Relaxed structures: I41/amd Sn(110) on Fddd TiSi2(001)

6 cells of Sn(110) on 4 of TiSi2(001), with [1-10] along [010]; the film is strained by +0.0% and −0.3% in the plane and +0.3% along its normal. The learned potential PET-MAD placed the film on the substrate, for up to three pairs of terminations. DFT then relaxed up to 6 Å on each side of the interface, with the rest of the substrate held and the rest of the film rigid, and the same atoms of each slab alone.

The strained slab of I41/amd Sn(110) alone (Sn36), relaxed in r2SCAN+rVV10:
36
Lattice="7.1139 4.1312 0 -4.7981 8.2623 0 0 0 24" pbc="T T F"
Sn 0.643 2.626 6.84
Sn 4.999 3.315 6.84
Sn -0.959 5.379 6.838
Sn 3.399 6.068 6.84
Sn -2.557 8.134 6.84
Sn 1.798 8.822 6.839
Sn 2.542 3.776 8.803
Sn 6.9 4.465 8.803
Sn 0.941 6.53 8.801
Sn 5.299 7.218 8.802
Sn -0.657 9.284 8.803
Sn 3.7 9.972 8.802
Sn 1.731 1.27 10.98
Sn 0.132 4.024 10.979
Sn 4.488 4.713 10.98
Sn -1.467 6.778 10.979
Sn 2.888 7.467 10.979
Sn 1.29 10.221 10.98
Sn -0.864 1.922 13.004
Sn 3.493 2.61 13.004
Sn -2.463 4.676 13.004
Sn 1.894 5.364 13.004
Sn -4.062 7.43 13.004
Sn 0.294 8.118 13.004
Sn 1.317 2.274 15.141
Sn -0.282 5.028 15.141
Sn 4.074 5.716 15.141
Sn -1.882 7.782 15.141
Sn 2.475 8.47 15.141
Sn 0.875 11.225 15.141
Sn -0.052 0.543 17.135
Sn -1.651 3.297 17.135
Sn 2.705 3.986 17.135
Sn -3.251 6.051 17.135
Sn 1.106 6.74 17.135
Sn -0.494 9.494 17.135
